Relaxed structures: amorphous SiO2/HfO2 with an oxide layer of 50% Nb and 50% Pm

Each slab has the added oxide between SiO2 below and HfO2 above. Learned potentials melted, quenched and relaxed it. DFT then relaxed only its middle, for up to 12 steps.

A slab (Hf24Nb4O112Pm4Si24), relaxed in r2SCAN:
168
Lattice="10.5 0 0 0 10.5 0 0 0 30" pbc="T T F"
O 3.533 9.895 5.396
O 1.272 0.677 5.485
O 3.287 2.171 5.452
O 3.229 7.18 5.745
O 9.991 2.781 5.839
Si 2.821 0.724 5.999
O 2.45 4.68 5.962
O 5.011 3.895 6.139
O 9.232 0.253 6.188
Si 0.002 1.269 6.246
O 7.404 2.807 6.295
Si 3.462 3.5 6.358
Si 3.416 8.642 6.426
Si 2.376 6.126 6.657
Si 8.826 3.444 6.766
O 0.836 6.633 6.819
O 8.62 5.064 6.865
Si 6.089 3.212 7.143
O 1.993 8.897 7.222
O 7.237 9.408 7.313
O 4.726 8.61 7.359
Si 8.752 9.887 7.487
O 3.221 0.674 7.605
O 6.768 6.92 7.559
Si 0.744 7.982 7.749
O 9.786 8.64 7.66
O 0.48 1.343 7.805
O 5.498 1.942 7.965
O 3.233 3.182 7.958
Si 7.53 5.58 7.981
Si 6.188 8.374 7.977
O 6.457 4.384 8.194
O 3.021 6.167 8.171
O 9.069 2.975 8.308
Si 3.953 1.817 8.507
O 8.807 0.345 8.806
Si 9.789 1.639 8.866
O 8.409 5.794 9.307
O 1.138 7.567 9.286
Si 2.532 6.79 9.622
O 6.12 8.43 9.593
O 3.711 1.619 10.042
O 3.646 7.812 10.217
O 10.247 1.889 10.395
Si 8.309 5.321 10.827
O 2.292 5.69 10.798
Si 4.999 8.501 10.761
O 7.542 3.898 10.96
O 4.833 10.049 11.113
Si 4.469 1.076 11.351
O 9.769 5.291 11.512
O 5.7 2.062 11.619
O 7.514 6.467 11.586
Si 9.775 1.806 11.946
O 8.174 1.635 12.094
Si 7.049 2.809 12.072
O 5.498 7.811 12.157
O 3.058 3.784 12.43
Si 2.495 5.292 12.352
O 3.405 1.156 12.548
O 10.495 0.576 12.707
Si 7.049 7.497 12.694
O 10.159 3.141 12.8
Si 10.144 4.75 12.992
O 7.874 8.783 13.042
O 3.473 6.335 13.104
O 1.143 5.345 13.289
Si 3.115 2.496 13.414
O 6.878 3.598 13.46
O 6.723 6.629 14.076
O 1.758 2.216 14.193
O 9.209 5.266 14.204
Nb 4.683 6.915 14.45
Nb 0.627 0.687 14.519
O 4.304 2.68 14.464
O 5.189 8.724 14.821
Hf 7.435 4.662 14.995
Pm 7.436 9.713 15.035
O 6.307 1.068 15.11
O 0.988 9.502 15.052
O 9.489 0.783 15.435
O 5.128 5.294 15.365
Si 4.933 1.669 15.572
O 3.418 7.33 15.799
O 8.444 3.133 15.869
O 3.852 0.494 16.008
Pm 1.273 6.117 16.256
O 0.455 3.946 16.409
O 1.096 1.278 16.562
O 8.826 8.874 16.63
Hf 4.159 9.143 16.67
O 4.995 2.614 16.899
Nb 9.868 2.577 16.915
O 6.98 4.898 17.032
Hf 0.094 9.894 17.11
O 2.941 5.086 17.162
O 6.243 8.872 17.183
Hf 4.891 4.554 17.306
O 2.038 8.997 17.4
O 9.748 0.918 18.176
Pm 2.76 1.59 18.242
O 0.755 6.278 18.41
Nb 7.795 8.57 18.387
O 9.242 3.591 18.536
O 4.101 10.067 18.57
O 9.979 8.813 18.742
O 8.411 6.758 18.819
O 3.808 3.598 18.859
Hf 7.676 4.799 18.976
O 3.368 7.004 19.05
O 1.318 3.171 19.225
O 5.671 5.398 19.195
Hf 2.261 5.085 19.252
O 7.798 10.193 19.312
Hf 2.432 8.891 19.446
O 1.387 0.162 19.572
O 6.284 8.113 19.713
O 6.756 3.128 19.763
Hf 10.165 6.946 20.224
Hf 9.911 10.334 20.219
Pm 5.649 10.333 20.291
Hf 10.236 3.472 20.397
Hf 4.852 6.932 20.369
Hf 4.987 3.436 20.457
O 4.146 1.652 20.703
O 0.875 5.226 20.708
O 1.125 8.189 20.669
O 8.835 5.056 20.766
O 9.338 1.679 20.895
O 3.75 5.135 20.913
O 3.924 8.724 20.9
O 8.997 8.581 20.97
O 5.005 3.381 22.527
O 10.257 3.376 22.543
O 5.006 6.883 22.523
O 10.257 6.878 22.544
O 5.004 10.384 22.526
O 10.255 10.374 22.541
O 2.479 3.381 22.725
O 7.731 3.384 22.732
O 2.476 6.881 22.72
O 7.733 6.886 22.732
O 2.477 10.378 22.722
O 7.729 10.387 22.733
Hf 3.596 1.63 23.008
Hf 8.847 1.634 23.027
Hf 3.595 5.133 23.007
Hf 8.848 5.134 23.028
Hf 3.595 8.631 23.005
Hf 8.847 8.636 23.026
Hf 1.016 3.377 24.122
Hf 6.257 3.385 24.115
Hf 1.015 6.879 24.122
Hf 6.257 6.886 24.112
Hf 1.015 10.377 24.12
Hf 6.256 10.386 24.115
O 2.166 1.627 24.539
O 4.966 1.637 24.483
O 7.407 1.637 24.55
O 10.224 1.628 24.496
O 2.163 5.132 24.54
O 4.964 5.138 24.482
O 7.404 5.136 24.544
O 10.22 5.126 24.5
O 2.164 8.626 24.54
O 4.965 8.635 24.479
O 7.404 8.637 24.546
O 10.22 8.634 24.499

A slab (Hf24Nb4O112Pm4Si24), relaxed in r2SCAN:
168
Lattice="10.5 0 0 0 10.5 0 0 0 29" pbc="T T F"
O 6.418 1.572 5.013
O 6.151 4.342 5.039
O 4.098 6.416 5.014
O 1.29 6.825 5.058
O 8.534 3.008 5.186
O 9.166 7.465 5.158
O 7.341 9.453 5.319
O 0.769 2.7 5.585
Si 6.956 3.012 5.582
O 10.021 4.987 5.648
Si 5.498 5.743 5.646
O 6.619 6.899 5.59
O 4.811 10.078 5.578
Si 6.309 0.128 5.772
Si 10.364 6.546 5.788
Si 2.75 7.057 5.753
Si 7.791 7.989 5.873
O 2.642 0.963 6.043
Si 9.867 3.431 5.993
O 2.774 8.665 5.984
Si 3.431 10.082 6.407
Si 2.055 2.389 6.541
O 3.116 3.634 6.561
O 2.64 6.227 7.147
O 6.863 2.955 7.215
O 5.06 5.32 7.152
O 6.517 0.387 7.357
O 10.346 6.828 7.399
Si 3.524 4.917 7.506
O 8.091 8.083 7.48
O 9.66 3.035 7.568
O 3.594 10.123 8.013
O 1.585 2.335 8.099
Si 6.589 1.735 8.242
Si 9.029 7.041 8.319
O 8.13 5.674 8.493
Si 0.185 2.76 8.786
O 5.153 1.923 8.953
O 3.451 4.718 9.119
O 7.682 1.512 9.43
Si 3.082 9.807 9.526
O 0.244 4.192 9.557
O 9.265 7.773 9.742
O 1.603 10.441 9.654
O 5.993 4.586 9.832
O 10.3 1.631 9.885
Si 7.342 5.446 9.914
O 3.117 8.298 10.065
O 7.255 9.565 10.286
Si 4.457 4.476 10.371
Si 4.735 1.595 10.493
O 3.935 0.223 10.575
O 7.018 6.895 10.632
Si 8.009 8.188 10.716
Si 7.39 0.627 10.778
Si 0.804 0.718 10.806
O 8.376 4.634 10.846
O 4.114 3.001 10.964
Si 9.986 4.483 10.951
O 6.055 1.308 11.389
O 0.115 5.89 11.53
O 4.285 5.445 11.649
O 0.144 9.994 11.653
O 1.569 1.621 11.949
O 8.403 0.644 12.032
O 10.232 3.315 11.987
Pm 2.668 7.099 11.952
O 8.579 8.467 12.209
Si 9.311 9.884 12.582
Si 0.199 6.016 13.2
Nb 1.076 2.892 13.358
O 1.351 4.807 13.419
O 0.871 7.449 13.362
O 3.514 3.216 13.871
Pm 5.166 4.652 13.864
O 9.34 5.605 13.969
O 9.592 10.118 14.133
O 3.609 6.38 14.343
O 3.349 9.8 14.318
O 9.866 2.943 14.352
O 7.376 3.725 14.47
O 6.391 10.46 14.729
O 1.617 1.704 14.796
Si 8.883 4.239 14.776
Pm 1.139 9.849 15.24
Pm 8.181 1.332 15.35
Nb 4.787 9.925 15.438
Hf 3.121 2.884 15.79
O 1.694 7.661 15.854
O 1.786 4.538 16.014
Nb 2.726 6.21 15.966
O 4.482 4.42 16.106
O 4.916 8.187 16.115
O 4.33 1.197 16.195
O 10.212 0.836 16.296
O 9.18 4.391 16.338
O 8.364 1.896 17.663
O 3.551 6.338 17.803
O 0.861 9.684 17.797
O 6.051 9.921 17.824
O 3.293 2.789 17.942
O 6.05 6.27 17.924
O 0.898 6.354 17.882
O 3.561 9.776 17.883
O 5.91 2.798 17.95
Hf 10.176 4.724 18.035
O 8.881 6.452 17.985
O 8.87 9.657 17.982
Nb 10.094 0.918 18.15
O 0.407 2.749 18.1
Hf 4.925 4.559 18.188
Hf 4.973 8.085 18.152
Hf 4.827 1.064 18.283
Hf 10.149 8.031 18.391
Hf 7.467 2.707 19.365
Hf 7.483 6.258 19.412
Hf 2.267 9.739 19.41
Hf 7.476 9.843 19.429
Hf 2.021 2.771 19.488
Hf 2.252 6.288 19.474
O 1.056 0.922 19.582
O 8.908 4.408 19.641
O 1.134 4.584 19.649
O 6.428 8.078 19.607
O 6.408 4.506 19.661
O 6.322 1.039 19.755
O 3.673 4.626 19.829
O 1.118 8.036 19.79
O 3.671 8.003 19.836
O 3.566 1.017 19.896
O 8.919 1.003 19.894
O 8.911 8.039 19.969
O 2.509 2.772 21.543
O 7.759 2.771 21.546
O 2.509 6.274 21.543
O 7.759 6.272 21.546
O 2.51 9.771 21.543
O 7.76 9.77 21.545
O 5.038 2.771 21.741
O 10.287 2.769 21.745
O 5.038 6.27 21.74
O 10.287 6.268 21.744
O 5.037 9.771 21.74
O 10.288 9.769 21.742
Hf 3.927 1.022 22.027
Hf 9.176 1.017 22.03
Hf 3.926 4.521 22.026
Hf 9.175 4.518 22.031
Hf 3.925 8.021 22.026
Hf 9.175 8.018 22.031
Hf 1.262 2.768 23.13
Hf 6.512 2.769 23.131
Hf 1.263 6.268 23.131
Hf 6.512 6.27 23.131
Hf 1.264 9.767 23.13
Hf 6.511 9.77 23.13
O 2.56 1.02 23.5
O 7.808 1.019 23.503
O 2.558 4.52 23.499
O 7.808 4.521 23.504
O 2.559 8.021 23.502
O 7.808 8.021 23.505
O 0.118 1.017 23.556
O 5.367 1.021 23.552
O 0.117 4.519 23.558
O 5.367 4.522 23.554
O 0.119 8.018 23.555
O 5.367 8.021 23.552

A slab (Hf24Nb4O112Pm4Si24), relaxed in r2SCAN:
168
Lattice="10.5 0 0 0 10.5 0 0 0 30" pbc="T T F"
O 2.559 4.74 5.483
O 4.433 6.752 5.497
O 5.259 4.156 5.553
O 10.474 4.151 5.82
Si 4.066 5.213 5.931
O 2.59 8.597 5.93
O 5.955 1.586 6.038
O 5.133 9.379 5.993
O 7.864 3.404 6.231
O 10.284 9.016 6.208
Si 4.122 8.143 6.336
Si 6.244 3.152 6.417
Si 1.242 4.993 6.435
O 0.971 6.608 6.466
O 7.634 10.082 6.494
Si 1.165 8.214 6.637
Si 6.064 0.06 6.651
Si 9.262 3.897 6.895
Si 8.955 9.348 7.134
O 3.843 5.244 7.53
O 9.126 5.378 7.537
O 8.441 7.936 7.707
O 4.256 7.725 7.934
O 5.896 3.523 7.963
O 1.379 4.453 7.987
O 9.848 2.943 8.11
O 5.434 0.229 8.151
O 1.408 8.662 8.171
O 6.817 6.023 8.311
O 9.446 10.3 8.348
Si 8.358 6.497 8.387
Si 3.867 6.323 8.724
Si 6.134 4.733 9.025
O 10.168 6.874 9.005
Si 0.545 3.571 9.084
Si 1.052 7.532 9.333
O 2.432 6.571 9.451
Si 5.822 0.686 9.726
O 7.436 4.018 9.743
O 4.859 5.47 9.747
O 1.37 2.417 9.831
O 7.434 0.583 9.875
Si 8.842 10.267 9.878
O 10.27 4.391 10.246
O 8.373 6.214 10.394
O 5.492 2.132 10.536
O 8.373 8.835 10.545
Si 8.681 4.581 10.578
O 4.915 10.136 10.579
O 10.049 0.505 10.713
O 2.264 0.215 10.781
O 0.907 8.174 10.831
Si 1.004 1.223 10.894
Si 8.198 7.526 11.517
Si 3.584 10.05 11.481
O 3.261 8.513 11.834
O 8.556 3.783 11.95
O 6.699 7.057 12.035
Si 5.695 2.786 12.054
O 5.985 4.395 12.051
Si 1.735 8.006 12.195
O 0.965 1.911 12.374
O 9.185 7.553 12.739
O 4.2 2.784 12.833
Pm 1.83 4.264 12.834
O 1.959 6.502 12.762
O 3.765 0.275 12.905
O 6.693 1.865 12.958
Si 6.218 5.775 12.965
Si 8.783 4.266 13.456
O 10.264 4.881 13.532
O 1.183 8.895 13.457
O 7.615 5.35 13.837
O 4.943 6.129 13.819
Si 3.994 1.517 13.895
Pm 0.661 0.461 14.118
O 8.86 0.326 14.302
O 8.693 2.959 14.424
O 2.574 1.831 14.655
Nb 7.24 1.092 14.775
O 5.188 1.34 14.933
O 2.43 4.717 14.934
Pm 3.132 7.029 14.865
Pm 9.649 6.972 14.89
O 3.781 9.292 15.111
O 6.663 9.975 15.588
O 9.706 4.86 16.032
Hf 2.46 3.26 16.211
O 0.573 2.163 16.27
Nb 9.441 3.15 16.256
O 1.06 7.309 16.297
O 8.112 7.305 16.412
Nb 4.996 9.284 16.424
O 7.816 1.982 16.512
O 4.683 7.404 16.575
O 4.209 2.901 16.816
O 3.811 9.584 17.915
O 1.867 3.832 18.08
O 9.491 3.296 18.239
O 6.221 8.584 18.218
O 6.185 0.712 18.339
Hf 0.781 7.202 18.257
Hf 7.922 7.341 18.307
O 9.69 8.475 18.27
O 9.643 5.884 18.433
O 9.677 0.787 18.485
O 2.595 1.261 18.48
O 6.307 3.235 18.517
O 6.201 6.041 18.5
O 2.736 6.41 18.465
Hf 4.595 2.069 18.552
Hf 7.846 1.937 18.738
Hf 4.581 7.289 18.696
Hf 0.789 2.083 18.819
O 1.271 8.809 19.506
O 4.199 3.571 19.823
Hf 2.559 4.837 19.821
Hf 9.766 9.776 19.822
Hf 2.834 10.072 19.787
Hf 6.155 4.657 19.918
Nb 9.569 4.691 19.924
Hf 6.209 9.84 19.896
O 7.961 8.767 20.014
O 0.681 3.508 20.242
O 8.058 3.491 20.215
O 4.43 8.697 20.174
O 4.495 0.799 20.325
O 0.834 6.031 20.284
O 7.999 5.968 20.345
O 0.947 0.719 20.362
O 7.857 0.757 20.361
O 4.421 5.973 20.35
O 2.673 4.856 21.996
O 6.175 4.857 21.997
O 9.676 4.856 21.995
O 2.675 10.105 21.998
O 6.173 10.106 21.998
O 9.677 10.106 21.998
O 2.675 2.131 22.19
O 6.175 2.132 22.192
O 9.672 2.132 22.19
O 2.674 7.383 22.188
O 6.175 7.383 22.191
O 9.674 7.382 22.19
Hf 0.923 1.016 22.48
Hf 4.424 1.016 22.481
Hf 7.923 1.017 22.481
Hf 0.923 6.267 22.479
Hf 4.424 6.268 22.479
Hf 7.924 6.268 22.479
Hf 2.675 3.602 23.579
Hf 6.175 3.603 23.58
Hf 9.674 3.603 23.579
Hf 2.675 8.852 23.58
Hf 6.175 8.853 23.581
Hf 9.675 8.852 23.581
O 0.923 2.455 24.003
O 4.424 2.456 24.006
O 7.924 2.455 24.008
O 0.923 4.897 23.953
O 4.423 4.897 23.953
O 7.926 4.896 23.953
O 0.925 7.704 24.004
O 4.423 7.705 24.005
O 7.925 7.704 24.007
O 0.925 10.147 23.955
O 4.424 10.146 23.956
O 7.924 10.145 23.955

A slab (Hf24Nb4O112Pm4Si24), relaxed in r2SCAN:
168
Lattice="10.5 0 0 0 10.5 0 0 0 30" pbc="T T F"
O 8.712 0.802 5.456
O 3.571 0.845 5.623
O 0.924 1.578 5.57
O 3.072 6.178 5.611
O 9.361 3.34 5.698
O 2.744 3.464 5.711
O 8.337 8.736 5.897
O 6.132 10.405 5.854
Si 9.87 1.815 6.035
O 0.664 5.128 6.019
Si 2.43 1.911 6.14
O 8.807 6.131 6.107
O 4.128 8.732 6.081
Si 7.721 10.218 6.199
Si 2.249 4.91 6.26
Si 9.651 4.77 6.441
Si 4.583 10.281 6.381
Si 3.612 7.319 6.668
Si 8.448 7.494 6.937
O 4.711 6.505 7.546
O 9.931 1.533 7.639
O 7.008 7.413 7.631
O 2.352 7.602 7.677
O 2.51 1.845 7.767
O 7.852 10.403 7.812
O 2.392 4.998 7.885
O 4.439 0.126 7.984
O 9.295 4.494 8.014
O 9.434 7.773 8.215
O 7.606 2.42 8.308
O 6.715 4.896 8.396
Si 6.062 6.389 8.406
Si 8.604 1.15 8.493
Si 2.115 6.365 8.716
Si 3.667 1.329 8.785
Si 7.96 3.932 8.766
O 4.771 2.489 9.161
O 0.652 6.259 9.38
Si 9.958 7.306 9.616
O 5.938 6.938 9.918
O 9.031 0.594 9.965
O 3.035 6.769 10.014
O 3.158 0.636 10.144
O 10.468 8.675 10.268
O 8.073 4.002 10.364
O 8.743 6.598 10.379
Si 4.72 3.122 10.713
O 5.139 4.663 10.683
Si 9.936 10.085 10.874
O 0.813 0.344 11.173
Si 5.642 6.079 11.249
O 3.189 3.177 11.27
Si 8.398 5.309 11.275
Si 2.373 0.084 11.445
Si 3.047 7.376 11.528
O 2.831 9.01 11.665
O 5.589 2.367 11.894
O 9.777 4.799 11.934
O 7.03 5.754 12.09
O 4.531 6.907 12.105
O 9.19 9.646 12.233
O 1.908 6.584 12.384
O 2.614 1.114 12.709
Si 2.736 2.759 12.777
O 9.713 7.073 13.073
O 1.592 3.801 13.233
Nb 0.496 5.494 13.171
Si 5.422 2.178 13.527
Si 9.624 8.654 13.464
O 3.968 2.961 13.883
O 0.703 8.967 13.912
O 5.412 0.659 13.993
O 6.5 3.017 14.461
O 9.803 4.543 14.461
O 8.645 9.066 14.667
O 0.991 6.299 14.978
O 3.517 7.774 15.171
Nb 1.742 8.094 15.257
O 2.424 9.953 15.685
Pm 4.763 10.072 15.777
O 8.498 1.641 16.054
Nb 9.924 5.328 16.106
Pm 6.799 6.431 16.058
O 8.985 6.906 16.135
Nb 7.173 2.806 16.257
O 8.234 4.444 16.57
Pm 9.103 10.012 16.585
O 3.26 1.482 16.655
Pm 3.331 3.644 16.735
O 5.922 1.448 16.848
O 5.535 4.578 16.81
O 6.066 8.397 16.78
Si 2.046 0.444 16.871
O 0.548 1.027 16.937
O 0.731 8.372 16.886
O 0.968 4.639 17.014
O 2.13 10.271 18.401
O 7.161 2.991 18.519
O 7.169 6.471 18.452
O 7.371 10.095 18.501
O 4.757 10.019 18.635
O 1.981 3.014 18.688
O 4.59 3.065 18.717
O 9.944 6.432 18.695
O 1.955 6.469 18.75
O 4.694 6.543 18.741
O 9.949 3.019 18.847
Hf 5.979 8.265 18.836
O 10.033 9.974 18.827
Hf 5.99 1.242 18.922
Hf 5.91 4.779 18.927
Hf 0.714 8.121 18.938
Hf 0.651 1.356 19.09
Hf 0.767 4.75 19.103
Hf 8.51 3.026 20.23
Hf 8.546 6.494 20.172
Hf 3.342 6.557 20.235
Hf 8.561 9.999 20.235
Hf 3.383 10.056 20.186
Hf 3.304 3 20.281
O 7.421 8.253 20.31
O 2.187 8.399 20.31
O 7.407 1.267 20.416
O 7.401 4.766 20.363
O 2.145 1.231 20.496
O 2.201 4.747 20.543
O 4.707 1.263 20.626
O 9.938 8.187 20.648
O 4.697 8.317 20.641
O 9.9 1.244 20.709
O 4.71 4.771 20.653
O 9.912 4.794 20.704
O 3.537 3.008 22.342
O 8.791 3.026 22.342
O 3.542 6.497 22.348
O 8.794 6.526 22.34
O 8.788 10.015 22.35
O 3.536 10.021 22.351
O 0.813 3.019 22.544
O 6.065 3.017 22.53
O 0.821 6.52 22.541
O 6.067 6.514 22.531
O 6.06 10.018 22.546
O 0.815 10.017 22.556
Hf 4.944 1.269 22.832
Hf 10.202 1.269 22.834
Hf 4.946 4.764 22.826
Hf 10.201 4.772 22.827
Hf 4.953 8.263 22.829
Hf 10.201 8.267 22.839
Hf 2.285 3.015 23.931
Hf 7.53 3.021 23.922
Hf 2.285 6.511 23.933
Hf 7.535 6.517 23.922
Hf 2.286 10.015 23.939
Hf 7.533 10.019 23.93
O 3.575 1.268 24.308
O 8.821 1.276 24.296
O 3.575 4.755 24.302
O 8.822 4.776 24.293
O 3.577 8.259 24.296
O 8.825 8.268 24.306
O 1.134 1.27 24.364
O 6.383 1.274 24.355
O 1.132 4.77 24.36
O 6.38 4.768 24.351
O 1.137 8.261 24.37
O 6.386 8.265 24.354

A slab (Hf24Nb4O112Pm4Si24), relaxed in r2SCAN:
168
Lattice="10.5 0 0 0 10.5 0 0 0 30" pbc="T T F"
O 4.519 5.859 5.406
O 6.736 7.377 5.545
O 4.384 8.617 5.508
O 4.951 3.143 5.741
O 5.227 0.574 5.943
O 8.844 5.83 5.883
Si 5.155 7.275 5.929
O 8.979 3.137 6.082
O 2.621 10.382 6.195
O 0.638 4.596 6.34
Si 4.517 4.554 6.397
Si 4.161 9.939 6.414
Si 8.043 7.101 6.48
O 9.036 8.365 6.542
O 8.569 0.456 6.588
O 1.422 2.11 6.65
Si 9.541 4.578 6.599
Si 5.426 1.963 6.758
Si 8.461 1.982 7.104
O 3.075 4.313 7.09
Si 1.598 0.597 7.231
Si 1.624 3.633 7.204
O 6.899 2.22 7.323
Si 9.264 9.726 7.378
O 0.322 10.137 7.423
O 5.689 4.797 7.504
O 5.017 7.252 7.555
O 7.51 6.721 7.977
O 4.508 1.939 8.111
O 4.37 9.854 8.054
O 9.303 4.631 8.232
Si 6.006 6.187 8.276
O 9.339 2.092 8.485
O 2.257 0.732 8.709
O 1.1 3.578 8.757
O 8.564 9.489 8.846
Si 3.866 0.668 8.895
Si 10.008 3.449 9.117
O 5.613 6.108 9.835
O 0.347 8.885 10.145
Si 9.22 8.888 10.224
O 4.075 0.99 10.478
O 8.808 7.354 10.615
O 9.889 3.423 10.677
O 3.041 8.976 10.738
O 5.949 9.649 11.04
O 7.449 1.607 11.267
Si 1.494 8.779 11.312
Si 5.479 6.191 11.43
O 8.581 9.775 11.422
Si 4.481 9.071 11.562
Si 7.187 0.093 11.654
Si 8.491 6.592 11.997
O 4.721 7.52 11.964
Si 3.881 1.19 12.071
O 4.766 4.874 12.065
O 6.95 6.176 12.057
O 1.358 7.48 12.23
O 1.064 10.057 12.253
Pm 8.925 2.837 12.443
O 9.395 5.343 12.437
O 2.449 1.716 12.647
O 4.919 2.28 12.617
O 4.119 10.193 12.715
Si 5.177 3.76 13.168
O 6.945 0.15 13.295
Si 1.364 0.699 13.315
O 8.721 7.605 13.321
O 6.819 3.79 13.454
O 0.076 1.516 13.829
Pm 0.398 6.378 13.861
O 6.189 8.224 14.486
O 4.47 4.041 14.595
O 2.037 0.004 14.672
O 1.968 4.965 14.669
Si 7.366 0.542 14.771
O 8.143 1.939 14.991
O 9.362 4.342 14.997
Nb 7.912 8.036 15.034
Nb 7.61 4.244 15.176
O 8.478 9.912 15.259
O 7.034 6.015 15.424
O 1.998 7.788 15.603
O 6.102 0.523 15.823
Nb 2.775 3.826 15.781
O 9.707 7.278 15.778
Si 2.191 9.392 15.822
O 3.697 1.963 15.986
Pm 5.066 7.144 16.104
Pm 10.131 1.271 16.194
O 3.752 9.464 16.488
O 1.195 3.043 16.576
O 7.028 3.574 16.826
O 0.897 9.721 16.791
O 7.094 8.17 16.897
Nb 4.648 0.827 16.976
O 3.676 4.744 17.166
Hf 0.472 7.677 17.259
O 8.816 0.08 18.119
O 0.933 5.863 18.145
O 3.114 0.548 18.307
O 5.444 2.131 18.383
O 9.41 2.514 18.355
O 5.027 7.472 18.386
O 9.363 7.885 18.536
O 5.655 10.059 18.522
O 2.166 8.031 18.568
Hf 7.645 9.087 18.583
Hf 7.54 3.534 18.694
Hf 0.373 3.928 18.873
O 2.226 3.063 18.965
Hf 4.123 3.772 18.959
O 8.861 4.956 19.019
Hf 3.792 9.117 18.951
O 6.013 4.761 19.269
O 0.596 0.138 19.895
Hf 9.331 1.018 19.949
Hf 1.991 6.584 20.037
Hf 2.208 1.275 20.076
O 3.668 5.356 20.054
Hf 5.459 6.516 20.065
Hf 9.357 6.588 20.104
Hf 5.729 0.938 20.181
O 7.369 7.473 20.29
O 7.517 10.356 20.317
O 7.38 2.435 20.408
O 0.305 2.565 20.541
O 0.491 5.21 20.46
O 3.919 10.436 20.528
O 4.114 2.513 20.591
O 0.426 7.768 20.626
O 3.865 7.812 20.589
O 2.174 1.363 22.218
O 5.666 1.361 22.219
O 9.161 1.361 22.22
O 2.17 6.619 22.193
O 5.663 6.614 22.197
O 9.162 6.616 22.194
O 2.17 3.889 22.403
O 5.666 3.887 22.413
O 9.166 3.886 22.409
O 2.173 9.146 22.391
O 5.675 9.144 22.394
O 9.17 9.144 22.392
Hf 0.419 2.775 22.701
Hf 3.917 2.771 22.705
Hf 7.415 2.773 22.706
Hf 0.421 8.029 22.672
Hf 3.922 8.027 22.673
Hf 7.421 8.026 22.676
Hf 2.173 0.105 23.795
Hf 5.673 0.105 23.798
Hf 9.171 0.105 23.797
Hf 2.17 5.367 23.782
Hf 5.666 5.367 23.789
Hf 9.168 5.367 23.784
O 0.417 6.659 24.143
O 0.42 1.4 24.171
O 3.92 1.399 24.18
O 7.415 1.401 24.181
O 0.42 4.22 24.218
O 3.914 4.217 24.226
O 7.418 4.22 24.224
O 3.915 6.659 24.151
O 7.415 6.66 24.152
O 0.422 9.457 24.209
O 3.924 9.455 24.209
O 7.425 9.456 24.215
